Relaxed structures: F-43m ZnTe(110) on I4/mmm OsAl2(001)

3 cells of ZnTe(110) on 8 of OsAl2(001), with [001] along [010]; the film is strained by +3.5% and −2.4% in the plane and −0.9% along its normal. The learned potential PET-MAD placed the film on the substrate, for up to three pairs of terminations. DFT then relaxed up to 6 Å on each side of the interface, with the rest of the substrate held and the rest of the film rigid, and the same atoms of each slab alone.

The interface (96 Al, 48 Os, 27 Te and 27 Zn atoms), relaxed in r2SCAN+rVV10:
198
Lattice="6.2982 0 0 0 12.5964 0 0 0 56" pbc="T T F"
Al 0.006 0.002 6.514
Al 3.155 0.002 6.514
Al 0.006 3.151 6.514
Al 3.155 3.151 6.514
Al 0.006 6.3 6.514
Al 3.155 6.3 6.514
Al 0.006 9.449 6.514
Al 3.155 9.449 6.514
Os 1.58 1.575 7.829
Os 4.729 1.575 7.829
Os 1.58 4.724 7.829
Os 4.729 4.724 7.829
Os 1.58 7.873 7.829
Os 4.729 7.873 7.829
Os 1.58 11.022 7.829
Os 4.729 11.022 7.829
Al 0.004 0.001 9.149
Al 3.153 0.001 9.149
Al 0.004 3.15 9.149
Al 3.153 3.15 9.149
Al 0.004 6.299 9.149
Al 3.153 6.299 9.149
Al 0.004 9.448 9.149
Al 3.153 9.448 9.149
Al 1.576 1.575 10.629
Al 4.726 1.575 10.629
Al 1.576 4.724 10.629
Al 4.726 4.724 10.629
Al 1.576 7.874 10.629
Al 4.726 7.874 10.629
Al 1.576 11.023 10.629
Al 4.726 11.023 10.629
Os 0 0 11.934
Os 3.149 0 11.934
Os 0 3.149 11.934
Os 3.149 3.149 11.934
Os 0 6.298 11.934
Os 3.149 6.298 11.934
Os 0 9.447 11.934
Os 3.149 9.447 11.934
Al 1.575 1.575 13.271
Al 4.724 1.575 13.271
Al 1.575 4.724 13.271
Al 4.724 4.724 13.271
Al 1.575 7.873 13.271
Al 4.724 7.873 13.271
Al 1.575 11.022 13.271
Al 4.724 11.022 13.271
Al 0 0 14.739
Al 3.149 0 14.739
Al 0 3.149 14.739
Al 3.149 3.149 14.739
Al 0 6.298 14.739
Al 3.149 6.298 14.739
Al 0 9.447 14.739
Al 3.149 9.447 14.739
Os 1.575 1.575 16.076
Os 4.724 1.575 16.076
Os 1.575 4.724 16.076
Os 4.724 4.724 16.076
Os 1.575 7.873 16.076
Os 4.724 7.873 16.076
Os 1.575 11.022 16.076
Os 4.724 11.022 16.076
Al 0 0 17.413
Al 3.149 0 17.413
Al 0 3.149 17.413
Al 3.149 3.149 17.413
Al 0 6.298 17.413
Al 3.149 6.298 17.413
Al 0 9.447 17.413
Al 3.149 9.447 17.413
Al 1.575 1.575 18.882
Al 4.724 1.575 18.882
Al 1.575 4.724 18.882
Al 4.724 4.724 18.882
Al 1.575 7.873 18.882
Al 4.724 7.873 18.882
Al 1.575 11.022 18.882
Al 4.724 11.022 18.882
Os 0 0 20.219
Os 3.149 0 20.219
Os 0 3.149 20.219
Os 3.149 3.149 20.219
Os 0 6.298 20.219
Os 3.149 6.298 20.219
Os 0 9.447 20.219
Os 3.149 9.447 20.219
Al 1.575 1.575 21.556
Al 4.724 1.575 21.556
Al 1.575 4.724 21.556
Al 4.724 4.724 21.556
Al 1.575 7.873 21.556
Al 4.724 7.873 21.556
Al 1.575 11.022 21.556
Al 4.724 11.022 21.556
Al 0 0 23.024
Al 3.149 0 23.024
Al 0 3.149 23.024
Al 3.149 3.149 23.024
Al 0 6.298 23.024
Al 3.149 6.298 23.024
Al 0 9.447 23.024
Al 3.149 9.447 23.024
Os 1.575 1.575 24.361
Os 4.724 1.575 24.361
Os 1.575 4.724 24.361
Os 4.724 4.724 24.361
Os 1.575 7.873 24.361
Os 4.724 7.873 24.361
Os 1.575 11.022 24.361
Os 4.724 11.022 24.361
Al 3.147 0 25.712
Al 6.296 0.001 25.704
Al 0.009 3.149 25.716
Al 3.144 3.149 25.72
Al 3.147 6.298 25.712
Al 6.296 6.297 25.704
Al 3.152 9.447 25.715
Al 6.283 9.447 25.709
Al 1.572 1.556 27.19
Al 4.733 1.575 27.197
Al 1.572 4.742 27.191
Al 4.733 4.723 27.196
Al 4.725 7.845 27.19
Al 1.554 7.874 27.168
Al 1.554 11.021 27.168
Al 4.725 11.049 27.19
Os 3.132 3.149 28.448
Os 3.135 6.305 28.447
Os 3.143 9.447 28.376
Os 6.255 9.447 28.414
Os 3.135 12.589 28.446
Os 0.046 3.149 28.453
Os 0.002 6.302 28.489
Os 0.002 12.592 28.489
Al 1.556 7.96 29.849
Al 1.556 10.934 29.849
Al 1.533 1.531 29.912
Al 4.747 1.656 29.862
Al 4.747 4.642 29.862
Al 1.533 4.766 29.913
Al 4.734 7.88 29.934
Al 4.734 11.014 29.934
Zn 3.872 3.146 32.079
Zn 3.829 7.413 32.188
Zn 3.829 11.476 32.188
Te 1.813 9.444 32.264
Te 2.164 1.074 32.47
Te 2.165 5.219 32.47
Te 5.193 3.144 34.423
Zn 0.452 1.066 34.502
Zn 0.453 5.222 34.502
Te 5.155 7.32 34.48
Zn 0.368 9.442 34.497
Te 5.155 11.564 34.48
Te 2.026 1.05 36.607
Zn 3.625 3.143 36.56
Te 2.026 5.235 36.607
Zn 3.591 7.341 36.599
Te 2.007 9.441 36.57
Zn 3.591 11.54 36.6
Zn 0.456 1.042 38.719
Te 5.165 3.142 38.718
Zn 0.456 5.241 38.719
Te 5.165 7.341 38.718
Zn 0.456 9.44 38.719
Te 5.165 11.54 38.718
Te 2.016 1.043 40.851
Zn 3.605 3.142 40.852
Te 2.016 5.242 40.851
Zn 3.605 7.34 40.852
Te 2.016 9.441 40.851
Zn 3.605 11.539 40.852
Zn 0.456 1.042 42.985
Te 5.165 3.142 42.984
Zn 0.456 5.241 42.985
Te 5.165 7.341 42.984
Zn 0.456 9.44 42.985
Te 5.165 11.54 42.984
Te 2.002 1.049 45.126
Zn 3.596 3.147 45.088
Te 2.002 5.248 45.126
Zn 3.596 7.346 45.088
Te 2.002 9.447 45.126
Zn 3.596 11.545 45.088
Te 5.177 3.154 47.215
Te 5.177 7.353 47.215
Te 5.177 11.552 47.215
Zn 0.477 1.054 47.319
Zn 0.477 5.253 47.319
Zn 0.477 9.452 47.319
Zn 3.144 3.153 48.802
Zn 3.144 7.352 48.802
Zn 3.144 11.55 48.802
Te 1.874 1.055 49.543
Te 1.874 5.253 49.543
Te 1.874 9.452 49.543

The strained slab of F-43m ZnTe(110) alone (27 Te and 27 Zn atoms), relaxed in r2SCAN+rVV10:
54
Lattice="6.2982 0 0 0 12.5964 0 0 0 30.72" pbc="T T F"
Te 1.827 1.043 6.669
Te 1.828 5.243 6.67
Te 1.827 9.441 6.669
Zn 3.096 3.141 7.41
Zn 3.095 7.342 7.41
Zn 3.095 11.54 7.41
Zn 0.431 1.044 8.894
Zn 0.432 5.243 8.894
Zn 0.432 9.441 8.894
Te 5.133 3.143 8.996
Te 5.133 7.343 8.997
Te 5.134 11.541 8.996
Te 1.959 1.039 11.084
Zn 3.553 3.137 11.123
Te 1.959 5.237 11.083
Zn 3.553 7.336 11.123
Te 1.959 9.438 11.084
Zn 3.552 11.536 11.123
Zn 0.417 1.032 13.227
Te 5.125 3.132 13.227
Zn 0.417 5.231 13.227
Te 5.125 7.331 13.227
Zn 0.417 9.429 13.227
Te 5.125 11.53 13.227
Te 1.976 1.033 15.359
Zn 3.566 3.131 15.36
Te 1.976 5.231 15.359
Zn 3.566 7.33 15.36
Te 1.976 9.43 15.359
Zn 3.566 11.529 15.36
Zn 0.417 1.032 17.493
Te 5.125 3.132 17.492
Zn 0.417 5.231 17.493
Te 5.125 7.331 17.492
Zn 0.417 9.429 17.493
Te 5.125 11.53 17.492
Te 1.963 1.039 19.634
Zn 3.557 3.137 19.596
Te 1.963 5.237 19.634
Zn 3.557 7.336 19.596
Te 1.963 9.436 19.634
Zn 3.557 11.534 19.596
Te 5.138 3.144 21.724
Te 5.138 7.342 21.724
Te 5.138 11.541 21.724
Zn 0.438 1.044 21.828
Zn 0.438 5.242 21.828
Zn 0.438 9.441 21.828
Zn 3.105 3.142 23.311
Zn 3.105 7.341 23.311
Zn 3.105 11.54 23.311
Te 1.834 1.044 24.051
Te 1.834 5.243 24.051
Te 1.834 9.442 24.051
